Relaxed structures from a DFT study of NBN adsorbed on Ru(10-15)

They can include metastable forms and reference structures, such as a clean host or a free molecule. Learned potentials proposed many of the starting structures, and made any amorphous part.

A slab (BN2Ru80), relaxed in rev-vdW-DF2 with the first 40 atoms held:
83
Lattice="12.5651 0 0 -1.1695 10.7792 0 0 0 22.5" pbc="T T F"
Ru 6.883 0.747 6
Ru 6.591 3.442 6
Ru 6.299 6.136 6
Ru 6.006 8.831 6
Ru 0.308 0.034 6.134
Ru 0.016 2.728 6.134
Ru -0.276 5.423 6.134
Ru -0.569 8.118 6.134
Ru 4.544 1.856 6.804
Ru 4.252 4.551 6.804
Ru 3.96 7.246 6.804
Ru 3.667 9.941 6.804
Ru 10.535 1.143 6.937
Ru 10.242 3.838 6.937
Ru 9.95 6.533 6.937
Ru 9.657 9.227 6.937
Ru 2.498 0.271 7.607
Ru 2.205 2.966 7.607
Ru 1.913 5.661 7.607
Ru 1.621 8.355 7.607
Ru 8.196 2.252 7.741
Ru 7.903 4.947 7.741
Ru 7.611 7.642 7.741
Ru 7.318 10.337 7.741
Ru 0.159 1.381 8.411
Ru -0.134 4.075 8.411
Ru -0.426 6.77 8.411
Ru -0.718 9.465 8.411
Ru 6.149 0.667 8.544
Ru 5.857 3.362 8.544
Ru 5.564 6.057 8.544
Ru 5.272 8.752 8.544
Ru 10.385 2.49 9.214
Ru 10.092 5.185 9.214
Ru 9.8 7.88 9.214
Ru 9.508 10.574 9.214
Ru 3.81 1.777 9.348
Ru 3.518 4.471 9.348
Ru 3.225 7.166 9.348
Ru 2.933 9.861 9.348
Ru 8.357 0.914 10.026
Ru 8.035 3.599 9.994
Ru 7.775 6.29 10.025
Ru 7.473 8.99 10.01
Ru 1.767 0.19 10.111
Ru 1.477 2.881 10.103
Ru 1.183 5.588 10.102
Ru 0.89 8.277 10.111
Ru 5.994 2.012 10.794
Ru 5.694 4.708 10.796
Ru 5.414 7.415 10.79
Ru 5.118 10.09 10.795
Ru 11.089 9.383 10.942
Ru 11.962 1.315 10.966
Ru 11.718 3.998 10.953
Ru 11.381 6.67 10.965
Ru 3.933 0.412 11.628
Ru 3.628 3.113 11.63
Ru 3.343 5.828 11.63
Ru 3.061 8.519 11.629
Ru 9.042 7.793 11.741
Ru 8.749 10.496 11.74
Ru 9.646 2.368 11.778
Ru 9.344 5.143 11.777
Ru 1.607 1.514 12.324
Ru 1.37 4.241 12.29
Ru 1.018 6.946 12.324
Ru 0.694 9.617 12.32
Ru 7.524 0.776 12.472
Ru 6.928 6.246 12.469
Ru 6.675 8.905 12.474
Ru 7.098 3.498 12.576
Ru 11.328 8.054 13.089
Ru 11.037 10.73 13.089
Ru 5.267 1.916 13.234
Ru 12.065 2.676 13.176
N 8.898 3.688 13.228
Ru 4.972 4.649 13.237
Ru 11.772 5.365 13.179
Ru 4.717 7.335 13.228
Ru 4.433 10.016 13.236
B 10.084 3.83 13.887
N 11.255 3.946 14.571

A slab (BN2Ru80), relaxed in rev-vdW-DF2 with the first 40 atoms held:
83
Lattice="12.5651 0 0 -1.1695 10.7792 0 0 0 22.5" pbc="T T F"
Ru 6.883 0.747 6
Ru 6.591 3.442 6
Ru 6.299 6.136 6
Ru 6.006 8.831 6
Ru 0.308 0.034 6.134
Ru 0.016 2.728 6.134
Ru -0.276 5.423 6.134
Ru -0.569 8.118 6.134
Ru 4.544 1.856 6.804
Ru 4.252 4.551 6.804
Ru 3.96 7.246 6.804
Ru 3.667 9.941 6.804
Ru 10.535 1.143 6.937
Ru 10.242 3.838 6.937
Ru 9.95 6.533 6.937
Ru 9.657 9.227 6.937
Ru 2.498 0.271 7.607
Ru 2.205 2.966 7.607
Ru 1.913 5.661 7.607
Ru 1.621 8.355 7.607
Ru 8.196 2.252 7.741
Ru 7.903 4.947 7.741
Ru 7.611 7.642 7.741
Ru 7.318 10.337 7.741
Ru 0.159 1.381 8.411
Ru -0.134 4.075 8.411
Ru -0.426 6.77 8.411
Ru -0.718 9.465 8.411
Ru 6.149 0.667 8.544
Ru 5.857 3.362 8.544
Ru 5.564 6.057 8.544
Ru 5.272 8.752 8.544
Ru 10.385 2.49 9.214
Ru 10.092 5.185 9.214
Ru 9.8 7.88 9.214
Ru 9.508 10.574 9.214
Ru 3.81 1.777 9.348
Ru 3.518 4.471 9.348
Ru 3.225 7.166 9.348
Ru 2.933 9.861 9.348
Ru 8.327 0.886 10.01
Ru 8.031 3.6 10.004
Ru 7.761 6.288 10.015
Ru 7.47 8.989 10.013
Ru 1.772 0.194 10.114
Ru 1.476 2.881 10.116
Ru 1.183 5.587 10.111
Ru 0.897 8.274 10.115
Ru 6.014 2.021 10.804
Ru 5.684 4.726 10.768
Ru 5.429 7.412 10.796
Ru 5.119 10.093 10.794
Ru 11.67 3.998 10.947
Ru 11.974 1.312 10.959
Ru 11.393 6.671 10.965
Ru 11.092 9.383 10.951
Ru 3.939 0.419 11.636
Ru 3.63 3.133 11.636
Ru 9.646 2.36 11.7
Ru 9.346 5.122 11.731
Ru 3.339 5.815 11.654
Ru 9.045 7.789 11.736
Ru 3.059 8.524 11.654
Ru 8.776 10.465 11.733
Ru 1.606 1.514 12.328
Ru 1.302 4.235 12.305
Ru 1.023 6.949 12.323
Ru 0.699 9.618 12.324
Ru 6.96 6.207 12.465
Ru 6.682 8.925 12.468
Ru 7.569 0.847 12.572
Ru 7.246 3.544 12.568
Ru 11.934 2.677 13.142
Ru 11.333 8.043 13.095
Ru 11.045 10.73 13.097
Ru 5.236 1.936 13.239
Ru 5.029 4.63 13.221
Ru 11.593 5.343 13.163
Ru 4.736 7.338 13.226
Ru 4.449 10.039 13.236
N 8.485 2.351 13.642
B 9.511 3.313 13.689
N 10.698 3.891 14.181

A slab (BN2Ru80), relaxed in rev-vdW-DF2 with the first 40 atoms held:
83
Lattice="12.5651 0 0 -1.1695 10.7792 0 0 0 22.5" pbc="T T F"
Ru 6.883 0.747 6
Ru 6.591 3.442 6
Ru 6.299 6.136 6
Ru 6.006 8.831 6
Ru 0.308 0.034 6.134
Ru 0.016 2.728 6.134
Ru -0.276 5.423 6.134
Ru -0.569 8.118 6.134
Ru 4.544 1.856 6.804
Ru 4.252 4.551 6.804
Ru 3.96 7.246 6.804
Ru 3.667 9.941 6.804
Ru 10.535 1.143 6.937
Ru 10.242 3.838 6.937
Ru 9.95 6.533 6.937
Ru 9.657 9.227 6.937
Ru 2.498 0.271 7.607
Ru 2.205 2.966 7.607
Ru 1.913 5.661 7.607
Ru 1.621 8.355 7.607
Ru 8.196 2.252 7.741
Ru 7.903 4.947 7.741
Ru 7.611 7.642 7.741
Ru 7.318 10.337 7.741
Ru 0.159 1.381 8.411
Ru -0.134 4.075 8.411
Ru -0.426 6.77 8.411
Ru -0.718 9.465 8.411
Ru 6.149 0.667 8.544
Ru 5.857 3.362 8.544
Ru 5.564 6.057 8.544
Ru 5.272 8.752 8.544
Ru 10.385 2.49 9.214
Ru 10.092 5.185 9.214
Ru 9.8 7.88 9.214
Ru 9.508 10.574 9.214
Ru 3.81 1.777 9.348
Ru 3.518 4.471 9.348
Ru 3.225 7.166 9.348
Ru 2.933 9.861 9.348
Ru 8.34 0.903 10.007
Ru 8.056 3.606 9.999
Ru 7.763 6.292 10.002
Ru 7.469 8.991 9.997
Ru 1.739 0.189 10.1
Ru 1.476 2.889 10.127
Ru 1.185 5.581 10.118
Ru 0.892 8.273 10.126
Ru 5.99 2.014 10.82
Ru 5.707 4.707 10.796
Ru 5.415 7.408 10.795
Ru 5.113 10.1 10.818
Ru 11.972 1.306 10.925
Ru 11.675 4.002 10.925
Ru 11.382 6.683 10.928
Ru 11.099 9.374 10.925
Ru 3.936 0.428 11.63
Ru 9.611 2.413 11.74
Ru 3.649 3.131 11.656
Ru 9.343 5.105 11.736
Ru 3.34 5.815 11.659
Ru 9.037 7.79 11.735
Ru 3.066 8.504 11.655
Ru 8.725 10.489 11.756
Ru 1.278 4.221 12.332
Ru 0.989 6.931 12.332
Ru 1.487 1.619 12.408
Ru 0.632 9.517 12.407
Ru 7.625 0.828 12.455
Ru 7.29 3.533 12.463
Ru 6.974 6.212 12.462
Ru 6.711 8.895 12.464
Ru 11.841 2.674 13.072
Ru 11.599 5.349 13.077
Ru 11.272 8.015 13.077
Ru 10.854 10.717 13.077
Ru 5.05 4.63 13.231
Ru 4.753 7.34 13.23
Ru 5.355 2.055 13.329
Ru 4.501 9.921 13.328
N 2.53 0.274 13.437
B 3.834 0.416 13.901
N 5.039 0.546 14.607

A slab (BN2Ru80), relaxed in rev-vdW-DF2 with the first 40 atoms held:
83
Lattice="12.5651 0 0 -1.1695 10.7792 0 0 0 22.5" pbc="T T F"
Ru 6.883 0.747 6
Ru 6.591 3.442 6
Ru 6.299 6.136 6
Ru 6.006 8.831 6
Ru 0.308 0.034 6.134
Ru 0.016 2.728 6.134
Ru -0.276 5.423 6.134
Ru -0.569 8.118 6.134
Ru 4.544 1.856 6.804
Ru 4.252 4.551 6.804
Ru 3.96 7.246 6.804
Ru 3.667 9.941 6.804
Ru 10.535 1.143 6.937
Ru 10.242 3.838 6.937
Ru 9.95 6.533 6.937
Ru 9.657 9.227 6.937
Ru 2.498 0.271 7.607
Ru 2.205 2.966 7.607
Ru 1.913 5.661 7.607
Ru 1.621 8.355 7.607
Ru 8.196 2.252 7.741
Ru 7.903 4.947 7.741
Ru 7.611 7.642 7.741
Ru 7.318 10.337 7.741
Ru 0.159 1.381 8.411
Ru -0.134 4.075 8.411
Ru -0.426 6.77 8.411
Ru -0.718 9.465 8.411
Ru 6.149 0.667 8.544
Ru 5.857 3.362 8.544
Ru 5.564 6.057 8.544
Ru 5.272 8.752 8.544
Ru 10.385 2.49 9.214
Ru 10.092 5.185 9.214
Ru 9.8 7.88 9.214
Ru 9.508 10.574 9.214
Ru 3.81 1.777 9.348
Ru 3.518 4.471 9.348
Ru 3.225 7.166 9.348
Ru 2.933 9.861 9.348
Ru 8.346 0.907 10.006
Ru 8.06 3.603 10
Ru 7.756 6.296 10.015
Ru 7.475 8.988 9.999
Ru 1.766 0.19 10.119
Ru 1.481 2.873 10.105
Ru 1.18 5.582 10.097
Ru 0.892 8.289 10.106
Ru 6.004 2.02 10.793
Ru 5.706 4.7 10.818
Ru 5.408 7.414 10.815
Ru 5.129 10.096 10.793
Ru 11.968 1.3 10.922
Ru 11.662 3.987 10.931
Ru 11.37 6.688 10.928
Ru 11.093 9.386 10.921
Ru 3.629 3.107 11.635
Ru 3.042 8.521 11.636
Ru 3.931 0.427 11.651
Ru 9.627 2.401 11.744
Ru 3.359 5.819 11.673
Ru 8.751 10.495 11.741
Ru 9.314 5.104 11.766
Ru 9.027 7.797 11.752
Ru 1.567 1.539 12.321
Ru 1.246 4.202 12.335
Ru 0.948 6.942 12.337
Ru 0.689 9.611 12.322
Ru 7.546 0.819 12.473
Ru 7.31 3.494 12.467
Ru 6.993 6.214 12.476
Ru 6.719 8.936 12.463
Ru 11.848 2.59 13.081
Ru 11.624 5.352 13.097
Ru 11.242 8.09 13.076
Ru 11.01 10.74 13.069
Ru 5.328 1.977 13.223
Ru 4.458 9.991 13.221
Ru 5.033 4.561 13.283
Ru 4.727 7.405 13.283
B 2.249 5.694 13.806
N 0.89 5.547 14.048
N 3.644 5.851 13.955

A slab (BN2Ru80), relaxed in rev-vdW-DF2 with the first 40 atoms held:
83
Lattice="12.5651 0 0 -1.1695 10.7792 0 0 0 22.5" pbc="T T F"
Ru 6.883 0.747 6
Ru 6.591 3.442 6
Ru 6.299 6.136 6
Ru 6.006 8.831 6
Ru 0.308 0.034 6.134
Ru 0.016 2.728 6.134
Ru -0.276 5.423 6.134
Ru -0.569 8.118 6.134
Ru 4.544 1.856 6.804
Ru 4.252 4.551 6.804
Ru 3.96 7.246 6.804
Ru 3.667 9.941 6.804
Ru 10.535 1.143 6.937
Ru 10.242 3.838 6.937
Ru 9.95 6.533 6.937
Ru 9.657 9.227 6.937
Ru 2.498 0.271 7.607
Ru 2.205 2.966 7.607
Ru 1.913 5.661 7.607
Ru 1.621 8.355 7.607
Ru 8.196 2.252 7.741
Ru 7.903 4.947 7.741
Ru 7.611 7.642 7.741
Ru 7.318 10.337 7.741
Ru 0.159 1.381 8.411
Ru -0.134 4.075 8.411
Ru -0.426 6.77 8.411
Ru -0.718 9.465 8.411
Ru 6.149 0.667 8.544
Ru 5.857 3.362 8.544
Ru 5.564 6.057 8.544
Ru 5.272 8.752 8.544
Ru 10.385 2.49 9.214
Ru 10.092 5.185 9.214
Ru 9.8 7.88 9.214
Ru 9.508 10.574 9.214
Ru 3.81 1.777 9.348
Ru 3.518 4.471 9.348
Ru 3.225 7.166 9.348
Ru 2.933 9.861 9.348
Ru 8.355 0.907 10.011
Ru 8.049 3.601 10.022
Ru 7.766 6.293 10.007
Ru 7.469 8.992 10.011
Ru 1.771 0.176 10.101
Ru 1.469 2.887 10.095
Ru 1.183 5.596 10.101
Ru 0.89 8.275 10.12
Ru 5.995 2.004 10.817
Ru 5.697 4.72 10.815
Ru 5.421 7.4 10.792
Ru 5.128 10.105 10.793
Ru 11.964 1.296 10.939
Ru 11.67 3.992 10.938
Ru 11.388 6.689 10.922
Ru 11.092 9.386 10.924
Ru 3.926 0.418 11.638
Ru 3.654 3.125 11.583
Ru 3.339 5.821 11.64
Ru 9.04 7.797 11.744
Ru 3.053 8.512 11.652
Ru 9.615 2.412 11.773
Ru 9.32 5.1 11.757
Ru 8.75 10.489 11.75
Ru 1.576 1.53 12.34
Ru 1.281 4.232 12.341
Ru 0.982 6.91 12.324
Ru 0.69 9.629 12.323
Ru 7.578 0.812 12.475
Ru 7.281 3.518 12.473
Ru 6.987 6.224 12.471
Ru 6.667 8.903 12.473
Ru 11.96 2.661 13.115
Ru 11.545 5.391 13.079
Ru 11.301 8.044 13.069
Ru 10.98 10.684 13.082
Ru 4.738 7.309 13.223
Ru 4.443 10.047 13.223
Ru 5.252 1.878 13.295
Ru 4.947 4.682 13.295
B 2.696 3.018 13.818
N 1.308 2.868 14.002
N 4.054 3.166 14.241
